Relaxed structures from a DFT study of these cases:
- an In vacancy with added H near the interface of amorphous Al2O3 on amorphous In3GaZn2O8
- an In vacancy near the interface of amorphous Al2O3 on amorphous In3GaZn2O8

They can include metastable forms and reference structures, such as a clean host or a free molecule. Learned potentials proposed many of the starting structures, and made any amorphous part.

A periodic cell (Al52Ga10In29O158Zn20, charge +1), relaxed in r2SCAN:
269
Lattice="11 0 0 0 11 0 0 0 26.1985" pbc="T T T"
O 7.527 9.508 0.235
O 0.317 10.085 0.21
In 8.228 3.565 0.399
O 5.527 7.176 0.621
In 2.538 3.782 0.659
Zn 3.586 0.383 0.788
Zn 6.977 0.281 0.856
O 9.189 5.228 1.043
Ga 5.708 5.291 1.079
In 3.453 7.49 1.129
In 9.385 9.143 1.062
O 5.949 3.234 1.17
O 1.301 7.757 1.171
O 3.827 5.254 1.442
In 0.067 6.054 1.427
Zn 0.031 2.461 1.638
O 9.161 2.289 1.718
O 3.247 9.716 1.75
O 3.258 2.084 1.925
Zn 1.312 9.746 1.972
O 1.006 4.024 2.293
O 5.833 0.179 2.433
O 9.415 7.539 2.395
O 8.8 10.591 2.514
O 0.837 0.823 2.57
Zn 8.417 5.794 2.743
In 5.292 2.179 2.825
O 6.486 5.672 2.799
O 3.893 7.307 3.197
Ga 10.264 0.137 3.485
Ga 2.296 1.596 3.489
Zn 8.826 2.796 3.528
Zn 4.057 5.236 3.45
O 0.53 6.548 3.629
O 0.182 9.481 3.622
In 4.223 9.511 3.598
O 7.122 2.053 3.973
O 9.39 4.559 4.056
Ga 10.156 7.774 4.099
In 7.205 10.762 4.132
O 4.68 3.593 4.238
O 6.095 8.985 4.233
O 3.556 0.463 4.273
Zn 2.268 7.168 4.329
In 0.6 4.478 4.353
O 10.037 1.572 4.577
In 6.325 6.938 4.597
O 1.732 2.623 4.918
O 2.59 5.327 4.859
O 8.479 7.155 4.975
O 2.826 8.824 5.206
Zn 1.058 9.568 5.398
O 8.845 10.216 5.459
In 6.278 2.985 5.663
O 6.773 5.109 5.867
O 10.772 8.129 5.9
O 6.332 0.562 5.994
Zn 4.288 0.594 6.053
In 8.906 5.063 6.091
In 3.117 3.957 6.248
O 4.913 6.978 6.165
In 9.147 1.067 6.402
O 0.058 4.902 6.362
Zn 1.107 1.654 6.548
O 4.504 2.447 6.659
O 8.101 3.002 6.758
In 8.809 8.457 6.753
O 0.986 10.725 6.897
Zn 0.32 6.632 7.114
In 3.776 8.379 7.1
Zn 5.67 5.705 7.395
O 10.507 2.101 7.541
O 4.221 10.407 7.622
O 9.268 6.5 7.688
O 2.108 2.845 7.759
O 7.061 8.793 7.76
O 1.695 7.84 7.901
In 6.38 10.815 7.986
O 4.145 4.751 8.175
O 8.403 0.462 8.328
Ga 0.877 9.53 8.272
In 4.048 2.656 8.745
In 8.043 2.54 8.82
O 6.053 1.843 8.934
O 10.129 9.216 8.893
In 0.386 3.132 9.066
O 6.465 5.943 9.199
O 4.265 8.064 9.175
Zn 8.508 5.691 9.28
In 6.475 8.075 9.633
O 9.337 3.956 9.685
Zn 2.276 7.525 9.846
O 1.801 9.767 9.866
In 3.955 10.119 9.94
O 3.335 1.178 10.076
O 6.081 10.15 10.07
In 9.332 10.992 10.155
In 4.692 5.393 10.312
O 10.808 1.44 10.362
O 1.844 3.701 10.404
Ga 10.122 8.045 10.394
O 8.433 7.274 10.498
Zn 1.485 0.568 10.601
O 0.474 6.883 10.599
O 4.704 3.354 10.773
O 8.042 1.599 10.868
Zn 6.033 1.745 10.933
O 3.099 6.373 11.117
Ga 3.055 2.696 11.544
O 9.938 9.527 11.585
In 1.457 5.299 11.822
O 5.583 7.686 11.784
In 9.328 2.891 11.851
O 5.977 6.329 12.092
O 3.79 9.708 12.065
Zn 8.032 6.325 12.194
O 2.097 1.246 12.339
O 10.875 4.043 12.463
O 6.422 8.581 12.544
O 8.043 4.455 12.591
O 5.434 1.249 12.686
O 2.877 3.991 12.856
Zn 5.447 10.331 12.853
O 10.047 1.388 13.309
Ga 9.973 8.982 13.342
In 2.364 9.672 13.422
Ga 0.857 1.485 13.628
O 8.783 7.556 13.553
O 0.712 8.373 13.722
O 1.012 5.678 14.094
Ga 5.955 2.09 14.197
Al 0.017 4.255 14.19
Zn 3.961 4.548 14.203
O 5.762 3.926 14.274
Al 7.617 4.217 14.284
O 7.758 2.417 14.523
In 7.142 8.347 14.595
O 6.349 10.287 14.641
O 1.295 10.967 14.596
O 0.935 2.886 14.786
O 9.459 9.922 14.859
O 9.477 4.522 15.043
Al 0.77 7.123 14.986
In 9.2 1.067 15.231
O 7.322 5.764 15.318
O 3.067 9.225 15.448
O 4.052 5.837 15.742
O 5.273 1.526 15.879
O 10.249 7.262 15.9
Al 9 5.992 15.979
O 5.597 7.677 15.956
Al 3.674 7.655 16.108
Al 6.165 0.006 16.234
O 1.975 6.925 16.231
Al 1.893 10.462 16.226
O 3.033 3.535 16.297
Al 5.785 5.826 16.328
Al 9.781 8.962 16.346
Al 1.268 2.629 16.55
Al 2.359 5.176 16.645
O 8.095 8.418 16.625
O 10.414 2.043 16.735
O 7.832 0.362 16.768
O 2.119 1.104 16.832
Al 4.556 2.839 16.912
O 0.345 9.684 16.909
O 0.649 4.341 17.009
O 5.738 4.182 17.164
Al 9.779 3.58 17.383
O 5.492 9.825 17.372
O 8.878 5.156 17.534
Al 6.558 8.262 17.506
O 8.034 2.873 17.823
O 6.598 6.405 17.945
O 3.872 7.766 17.928
Al 7.251 4.447 18.108
O 2.639 10.2 18.106
Al 7.914 1.206 18.327
O 4.244 2.018 18.421
O 2.556 5.325 18.407
Al 4.146 9.425 18.43
Al 0.853 9.622 18.646
Al 2.568 1.122 18.67
O 1.449 2.586 18.709
Al 2.696 6.955 18.994
Al 1.11 4.39 19.059
O 6.48 0.587 19.171
O 10.219 3.505 19.166
O 1.335 8.017 19.171
O 10.151 9.114 19.234
O 9.344 0.871 19.333
O 6.811 8.554 19.254
O 0.041 5.777 19.429
O 0.854 0.224 19.491
Al 10.901 1.849 19.472
Al 7.195 6.806 19.694
O 7.483 4.767 19.857
Al 9.431 5.056 19.94
Al 10.653 7.459 19.902
Al 5.091 1.559 19.957
O 8.914 6.829 20.01
O 4.533 9.376 20.181
Al 6.381 10.006 20.329
Al 9.46 10.353 20.255
O 3.367 0.875 20.353
O 3.42 6.795 20.577
O 1.829 4.322 20.875
O 5.915 6.413 20.876
O 5.901 2.859 20.961
O 7.97 10.232 21.094
O 0.455 1.916 21.21
Al 6.106 4.658 21.333
Al 0.958 0.21 21.434
O 5.56 0.395 21.395
Al 4.819 7.775 21.356
O 2.077 9.848 21.532
Al 3.791 10.515 21.504
O 9.816 4.661 21.622
O 0.131 7.459 21.616
Al 2.916 5.505 21.658
O 10.423 10.414 21.704
O 6.163 8.813 21.987
Al 1.341 3.113 22.073
O 4.337 4.589 22.211
Al 6.483 1.713 22.319
Al 1.679 8.181 22.398
Al 0.076 5.786 22.526
O 3.595 8.303 22.604
O 8.146 2.315 22.698
Al 7.539 9.608 22.692
O 7.155 4.878 22.833
O 1.853 6.318 22.805
O 2.733 2.428 22.992
Al 8.793 4.12 22.976
O 0.605 4.057 23.323
O 3.96 10.945 23.306
O 0.986 0.441 23.408
Al 10.446 10.041 23.42
Al 4.106 3.417 23.524
O 8.971 8.935 23.481
O 6.999 0.113 23.588
O 5.556 2.415 23.696
O 9.777 5.913 23.76
Al 2.614 0.877 23.882
O 0.726 8.833 23.862
O 4.972 6.465 24.044
Al 6.513 5.784 24.241
Al 4.1 7.923 24.236
Al 8.509 1.53 24.277
Al 9.208 7.405 24.424
Al 5.381 10.827 24.382
O 9.81 0.353 24.563
O 9.311 3.387 24.607
O 7.509 7.144 24.845
O 5.335 9.118 24.834
Al 0.045 3.86 24.965
O 3.962 3.414 25.304
Al 0.496 0.627 25.382
O 2.772 8.048 25.364
O 2.311 0.626 25.557
Al 5.646 2.613 25.611
O 6.544 4.63 25.583
Al 0.98 8.422 25.633
O 7.428 1.817 25.672
O 5.149 0.799 25.848
O 10.23 7.78 25.802
Al 6.504 8.235 25.843
O 0.427 2.35 25.873
O 0.973 4.974 25.971

A periodic cell (Al52Ga10In29O158Zn20, charge +1), relaxed in r2SCAN:
269
Lattice="11 0 0 0 11 0 0 0 26.1985" pbc="T T T"
O 7.527 9.508 0.235
O 0.317 10.085 0.21
In 8.228 3.565 0.4
O 5.527 7.176 0.622
In 2.538 3.782 0.66
Zn 3.585 0.382 0.789
Zn 6.976 0.28 0.856
O 9.189 5.228 1.044
Ga 5.708 5.291 1.079
In 3.453 7.49 1.129
In 9.385 9.142 1.062
O 5.949 3.233 1.17
O 1.301 7.756 1.171
O 3.828 5.254 1.442
In 0.067 6.053 1.428
Zn 0.031 2.461 1.639
O 9.161 2.288 1.718
O 3.247 9.716 1.751
O 3.258 2.083 1.926
Zn 1.312 9.745 1.973
O 1.006 4.023 2.294
O 5.833 0.179 2.434
O 9.415 7.539 2.395
O 8.801 10.591 2.515
O 0.837 0.823 2.571
Zn 8.417 5.793 2.744
In 5.293 2.178 2.825
O 6.486 5.671 2.8
O 3.893 7.307 3.197
Ga 10.264 0.136 3.485
Ga 2.296 1.596 3.49
Zn 8.826 2.796 3.528
Zn 4.057 5.236 3.451
O 0.53 6.547 3.63
O 0.182 9.481 3.623
In 4.223 9.511 3.599
O 7.123 2.053 3.973
O 9.39 4.558 4.057
Ga 10.156 7.773 4.1
In 7.205 10.762 4.132
O 4.68 3.592 4.239
O 6.095 8.985 4.234
O 3.556 0.463 4.274
Zn 2.268 7.168 4.329
In 0.6 4.478 4.354
O 10.037 1.572 4.577
In 6.325 6.938 4.597
O 1.732 2.623 4.919
O 2.59 5.326 4.86
O 8.479 7.154 4.975
O 2.826 8.824 5.207
Zn 1.058 9.568 5.399
O 8.845 10.216 5.46
In 6.278 2.985 5.664
O 6.773 5.108 5.868
O 10.772 8.129 5.901
O 6.333 0.562 5.995
Zn 4.289 0.594 6.054
In 8.906 5.063 6.091
In 3.117 3.956 6.247
O 4.913 6.978 6.166
In 9.147 1.067 6.402
O 0.058 4.901 6.364
Zn 1.107 1.653 6.549
O 4.505 2.447 6.66
O 8.101 3.002 6.759
In 8.809 8.456 6.753
O 0.987 10.724 6.898
Zn 0.32 6.631 7.115
In 3.776 8.379 7.101
Zn 5.669 5.705 7.396
O 10.507 2.099 7.542
O 4.221 10.406 7.623
O 9.268 6.5 7.689
O 2.108 2.844 7.759
O 7.062 8.793 7.762
O 1.695 7.84 7.902
In 6.38 10.814 7.987
O 4.144 4.751 8.176
O 8.403 0.461 8.328
Ga 0.877 9.53 8.273
In 4.049 2.655 8.746
In 8.042 2.54 8.821
O 6.053 1.843 8.935
O 10.129 9.216 8.894
In 0.386 3.132 9.066
O 6.465 5.942 9.2
O 4.265 8.063 9.176
Zn 8.508 5.691 9.281
In 6.475 8.075 9.634
O 9.337 3.956 9.686
Zn 2.276 7.525 9.847
O 1.801 9.767 9.867
In 3.954 10.119 9.94
O 3.335 1.178 10.077
O 6.081 10.15 10.071
In 9.332 10.992 10.155
In 4.692 5.392 10.313
O 10.808 1.441 10.363
O 1.843 3.701 10.405
Ga 10.122 8.044 10.395
O 8.433 7.274 10.499
Zn 1.484 0.568 10.601
O 0.474 6.883 10.599
O 4.704 3.354 10.774
O 8.042 1.598 10.868
Zn 6.033 1.745 10.934
O 3.099 6.373 11.118
Ga 3.055 2.696 11.545
O 9.938 9.527 11.586
In 1.456 5.298 11.823
O 5.583 7.686 11.786
In 9.328 2.891 11.851
O 5.976 6.328 12.094
O 3.79 9.707 12.066
Zn 8.032 6.324 12.195
O 2.097 1.246 12.34
O 10.875 4.043 12.464
O 6.422 8.581 12.544
O 8.043 4.454 12.592
O 5.434 1.249 12.687
O 2.877 3.991 12.857
Zn 5.447 10.331 12.853
O 10.047 1.387 13.309
Ga 9.974 8.982 13.342
In 2.364 9.672 13.423
Ga 0.857 1.485 13.628
O 8.784 7.555 13.553
O 0.712 8.373 13.722
O 1.012 5.678 14.094
Ga 5.956 2.09 14.197
Al 0.017 4.255 14.191
Zn 3.963 4.55 14.202
O 5.763 3.925 14.274
Al 7.618 4.217 14.285
O 7.758 2.417 14.523
In 7.143 8.347 14.596
O 6.349 10.287 14.641
O 1.295 10.966 14.596
O 0.936 2.885 14.787
O 9.459 9.921 14.859
O 9.477 4.522 15.044
Al 0.77 7.123 14.986
In 9.2 1.067 15.232
O 7.322 5.763 15.318
O 3.067 9.224 15.448
O 4.053 5.836 15.742
O 5.273 1.525 15.879
O 10.25 7.262 15.9
Al 9 5.992 15.98
O 5.598 7.677 15.956
Al 3.675 7.654 16.108
Al 6.166 0.005 16.234
O 1.976 6.925 16.231
Al 1.893 10.462 16.226
O 3.033 3.534 16.298
Al 5.785 5.826 16.328
Al 9.781 8.962 16.347
Al 1.269 2.629 16.55
Al 2.36 5.176 16.645
O 8.095 8.417 16.625
O 10.415 2.043 16.735
O 7.833 0.361 16.768
O 2.119 1.103 16.832
Al 4.556 2.839 16.912
O 0.346 9.684 16.909
O 0.649 4.341 17.009
O 5.738 4.181 17.164
Al 9.779 3.58 17.382
O 5.492 9.824 17.372
O 8.879 5.156 17.534
Al 6.558 8.261 17.506
O 8.034 2.872 17.823
O 6.598 6.404 17.946
O 3.873 7.766 17.928
Al 7.251 4.447 18.109
O 2.64 10.2 18.106
Al 7.914 1.206 18.327
O 4.244 2.017 18.421
O 2.557 5.325 18.407
Al 4.146 9.425 18.43
Al 0.853 9.621 18.646
Al 2.569 1.121 18.67
O 1.45 2.586 18.709
Al 2.696 6.955 18.994
Al 1.111 4.39 19.059
O 6.48 0.586 19.171
O 10.219 3.504 19.166
O 1.335 8.016 19.171
O 10.152 9.113 19.234
O 9.345 0.871 19.333
O 6.812 8.553 19.254
O 0.041 5.776 19.429
O 0.854 0.223 19.491
Al 10.902 1.848 19.472
Al 7.196 6.806 19.694
O 7.484 4.766 19.857
Al 9.431 5.055 19.94
Al 10.653 7.459 19.902
Al 5.091 1.558 19.957
O 8.915 6.829 20.01
O 4.533 9.376 20.181
Al 6.381 10.005 20.329
Al 9.46 10.352 20.255
O 3.367 0.875 20.354
O 3.421 6.795 20.577
O 1.829 4.322 20.875
O 5.915 6.413 20.877
O 5.901 2.859 20.961
O 7.97 10.232 21.094
O 0.455 1.916 21.21
Al 6.107 4.658 21.334
Al 0.959 0.209 21.434
O 5.56 0.395 21.396
Al 4.819 7.774 21.356
O 2.077 9.848 21.532
Al 3.792 10.515 21.504
O 9.816 4.661 21.622
O 0.131 7.459 21.616
Al 2.916 5.505 21.659
O 10.423 10.414 21.704
O 6.164 8.812 21.987
Al 1.342 3.113 22.074
O 4.337 4.588 22.212
Al 6.483 1.712 22.319
Al 1.679 8.18 22.398
Al 0.076 5.785 22.526
O 3.595 8.302 22.604
O 8.146 2.314 22.698
Al 7.54 9.607 22.693
O 7.155 4.877 22.833
O 1.853 6.318 22.806
O 2.733 2.427 22.992
Al 8.794 4.12 22.976
O 0.605 4.057 23.323
O 3.96 10.944 23.306
O 0.986 0.441 23.408
Al 10.446 10.041 23.42
Al 4.106 3.416 23.525
O 8.972 8.934 23.481
O 7 0.113 23.588
O 5.556 2.414 23.696
O 9.777 5.912 23.759
Al 2.614 0.877 23.882
O 0.726 8.832 23.862
O 4.972 6.465 24.044
Al 6.513 5.784 24.241
Al 4.1 7.923 24.236
Al 8.509 1.53 24.277
Al 9.208 7.405 24.424
Al 5.381 10.827 24.383
O 9.81 0.353 24.564
O 9.311 3.387 24.607
O 7.509 7.144 24.845
O 5.335 9.118 24.835
Al 0.045 3.859 24.965
O 3.962 3.413 25.305
Al 0.496 0.626 25.383
O 2.772 8.048 25.365
O 2.312 0.626 25.557
Al 5.646 2.613 25.612
O 6.544 4.63 25.584
Al 0.98 8.422 25.633
O 7.428 1.816 25.672
O 5.149 0.798 25.849
O 10.23 7.78 25.802
Al 6.504 8.234 25.843
O 0.427 2.349 25.873
O 0.973 4.974 25.971

A periodic cell (Al52Ga10In29O158Zn20, net moment 1 μB), relaxed in r2SCAN:
269
Lattice="11 0 0 0 11 0 0 0 26.1985" pbc="T T T"
O 7.521 9.469 0.247
O 0.356 10.128 0.198
In 8.291 3.523 0.312
In 2.53 3.766 0.629
O 5.563 7.124 0.624
Zn 3.564 0.393 0.784
Zn 6.917 0.229 0.855
O 9.233 5.202 0.997
Ga 5.721 5.233 1.071
In 3.484 7.472 1.111
In 9.393 9.171 1.091
O 5.936 3.189 1.166
O 1.336 7.779 1.177
O 3.839 5.226 1.436
In 0.091 6.075 1.412
Zn 0.028 2.466 1.599
O 9.155 2.283 1.706
O 3.267 9.72 1.739
O 3.267 2.079 1.936
Zn 1.328 9.767 1.96
O 1.016 4.009 2.279
O 9.414 7.529 2.396
O 5.83 0.16 2.461
O 8.814 10.595 2.541
O 0.84 0.834 2.574
Zn 8.444 5.759 2.685
In 5.293 2.167 2.839
O 6.515 5.63 2.784
O 3.929 7.305 3.175
Zn 4.071 5.225 3.434
Ga 10.282 0.143 3.509
Ga 2.304 1.587 3.494
Zn 8.821 2.796 3.509
O 0.551 6.551 3.607
O 0.2 9.484 3.615
In 4.256 9.511 3.579
O 7.126 2.04 3.98
O 9.408 4.556 4.027
Ga 10.174 7.768 4.091
O 6.129 8.977 4.221
In 7.23 10.759 4.153
O 3.566 0.451 4.284
O 4.689 3.588 4.26
In 0.619 4.475 4.324
Zn 2.294 7.166 4.298
O 10.041 1.593 4.58
In 6.371 6.928 4.553
O 2.607 5.324 4.832
O 1.747 2.623 4.918
O 8.508 7.165 4.982
O 2.864 8.803 5.198
Zn 1.103 9.563 5.383
O 8.889 10.233 5.469
In 6.292 2.958 5.681
O 6.819 5.086 5.816
O 10.809 8.134 5.884
O 6.372 0.545 6.024
Zn 4.321 0.533 6.068
In 8.941 5.066 6.064
O 4.971 6.957 6.128
In 3.155 3.929 6.198
O 0.082 4.915 6.322
In 9.178 1.087 6.419
Zn 1.12 1.69 6.57
O 4.51 2.393 6.655
O 8.118 3.008 6.763
In 8.853 8.465 6.755
O 1.043 10.751 6.864
Zn 0.352 6.636 7.092
In 3.82 8.316 7.094
Zn 5.777 5.711 7.354
O 10.526 2.13 7.568
O 4.292 10.313 7.611
O 9.312 6.495 7.671
O 2.122 2.882 7.769
O 7.121 8.774 7.785
O 1.724 7.861 7.885
O 4.182 4.75 8.037
In 6.426 10.786 8.023
O 8.428 0.489 8.345
Ga 0.928 9.584 8.254
In 4.041 2.623 8.736
In 8.049 2.57 8.828
O 6.073 1.851 8.948
O 10.174 9.265 8.852
In 0.421 3.147 9.12
O 6.499 5.907 9.188
O 4.372 7.946 9.176
Zn 8.555 5.685 9.258
O 9.358 3.96 9.7
In 6.541 8.027 9.668
Zn 2.13 7.626 9.866
O 1.844 9.731 9.867
In 4.033 10.031 9.947
O 3.455 1.051 9.961
In 4.486 5.521 10.042
O 6.161 10.075 10.109
In 9.398 0.074 10.156
O 10.941 1.417 10.347
O 1.858 3.885 10.398
O 8.487 7.293 10.448
Ga 10.129 8.146 10.374
Zn 1.67 0.609 10.641
O 0.391 6.91 10.623
O 4.625 3.472 10.682
O 8.043 1.648 10.877
Zn 5.982 1.859 10.923
O 3.009 6.496 11.066
O 9.96 9.606 11.566
Ga 3.053 3.014 11.657
In 9.288 2.931 11.891
In 1.4 5.432 11.906
O 5.445 6.236 12.055
O 6.168 7.357 12.053
O 3.834 9.784 12.068
Zn 8.246 6.426 12.175
O 2.164 1.526 12.282
O 10.883 4.01 12.441
O 8.042 4.616 12.548
O 5.357 1.515 12.691
O 2.961 4.306 12.923
Zn 5.19 10.649 12.988
O 10.063 1.392 13.296
O 8.637 7.85 13.403
Ga 10.013 9.152 13.358
Ga 0.919 1.411 13.593
In 2.599 9.126 13.555
Zn 4.146 5.496 13.794
O 0.625 8.325 13.754
O 0.857 5.678 14.065
O 3.554 7.346 14.079
Ga 5.819 2.412 14.195
Al 0.003 4.187 14.18
O 5.749 4.243 14.257
Al 7.625 4.353 14.251
O 7.684 2.537 14.408
O 1.423 10.835 14.381
O 6.233 10.232 14.538
In 7.08 8.318 14.632
O 0.917 2.822 14.782
O 9.465 10.022 14.884
O 9.452 4.516 14.993
Al 0.732 7.081 15.023
In 9.126 1.17 15.192
O 7.383 5.853 15.345
O 3.059 9.306 15.687
O 5.21 1.581 15.784
O 10.165 7.277 15.881
Al 3.634 7.571 15.905
O 4.06 5.733 16.017
Al 9.042 5.923 16.031
O 5.62 7.634 15.963
Al 6.074 0.025 16.139
Al 1.795 10.469 16.104
O 1.902 6.838 16.28
Al 9.74 8.996 16.338
O 2.934 3.445 16.433
Al 5.787 5.771 16.366
Al 1.24 2.606 16.558
O 8.042 8.543 16.627
O 7.72 0.439 16.676
O 10.355 2.015 16.725
Al 2.443 5.139 16.681
O 2.013 1.038 16.829
Al 4.507 2.833 16.918
O 0.315 9.683 16.9
O 0.569 4.275 17.084
O 5.778 4.098 17.182
O 5.481 9.852 17.335
Al 9.787 3.524 17.473
Al 6.514 8.261 17.494
O 8.883 5.098 17.565
O 8.041 2.834 17.878
O 3.875 7.751 17.883
O 6.623 6.363 17.96
Al 7.256 4.399 18.143
Al 7.878 1.158 18.299
O 2.606 10.225 18.264
O 4.226 1.925 18.391
Al 4.105 9.406 18.351
O 2.526 5.283 18.453
Al 0.855 9.595 18.639
Al 2.538 1.069 18.669
O 1.407 2.515 18.756
Al 2.701 6.946 18.927
Al 1.091 4.347 19.062
O 6.469 0.549 19.189
O 1.311 7.971 19.152
O 6.795 8.532 19.24
O 10.138 9.064 19.232
O 9.304 0.821 19.318
O 10.182 3.453 19.261
Al 10.87 1.8 19.527
O 0.014 5.72 19.488
O 0.762 0.165 19.56
Al 7.193 6.797 19.682
Al 5.056 1.512 19.934
O 7.481 4.722 19.893
Al 10.656 7.422 19.907
Al 9.414 5.026 20.012
O 8.901 6.801 20.043
O 4.532 9.368 20.152
Al 6.373 9.978 20.313
Al 9.47 10.313 20.252
O 3.341 0.88 20.392
O 3.419 6.783 20.532
O 5.866 2.837 20.925
O 1.837 4.275 20.868
O 5.91 6.394 20.864
O 7.969 10.177 21.088
O 0.424 1.881 21.267
Al 6.087 4.645 21.308
Al 4.801 7.767 21.292
O 5.549 0.363 21.411
Al 0.934 0.169 21.451
Al 3.774 10.485 21.49
Al 2.923 5.482 21.602
O 0.137 7.428 21.625
O 2.068 9.82 21.56
O 9.756 4.664 21.721
O 10.399 10.376 21.736
O 6.154 8.768 21.974
Al 1.368 3.076 22.072
O 4.339 4.568 22.191
Al 6.412 1.713 22.262
Al 1.691 8.144 22.394
Al 0.122 5.761 22.556
O 3.615 8.264 22.588
O 8.104 2.166 22.69
Al 7.555 9.509 22.668
O 7.14 4.79 22.82
O 1.902 6.3 22.777
Al 8.707 3.898 22.917
O 2.759 2.386 22.979
O 0.671 4.05 23.307
O 3.949 10.893 23.32
O 0.979 0.408 23.448
Al 10.457 9.985 23.441
Al 4.105 3.404 23.515
O 8.985 8.868 23.487
O 7.018 10.991 23.638
O 5.552 2.378 23.682
Al 2.618 0.857 23.886
O 0.743 8.793 23.873
O 10.073 5.957 23.957
O 4.997 6.399 24.079
Al 8.342 1.242 24.237
Al 6.543 5.72 24.238
Al 4.114 7.857 24.213
Al 5.365 10.746 24.387
Al 9.276 7.379 24.478
O 9.783 0.288 24.568
O 9.28 3.478 24.559
O 7.559 7.072 24.841
O 5.353 9.043 24.829
Al 10.986 4.029 24.913
O 3.977 3.397 25.294
Al 0.473 0.689 25.355
O 2.798 8.033 25.357
O 2.301 0.731 25.572
Al 5.647 2.583 25.61
O 6.561 4.564 25.578
Al 1.006 8.441 25.645
O 7.418 1.76 25.66
O 5.146 0.749 25.838
O 0.355 2.427 25.825
Al 6.536 8.17 25.83
O 10.239 7.841 25.869
O 1.023 5.017 25.974
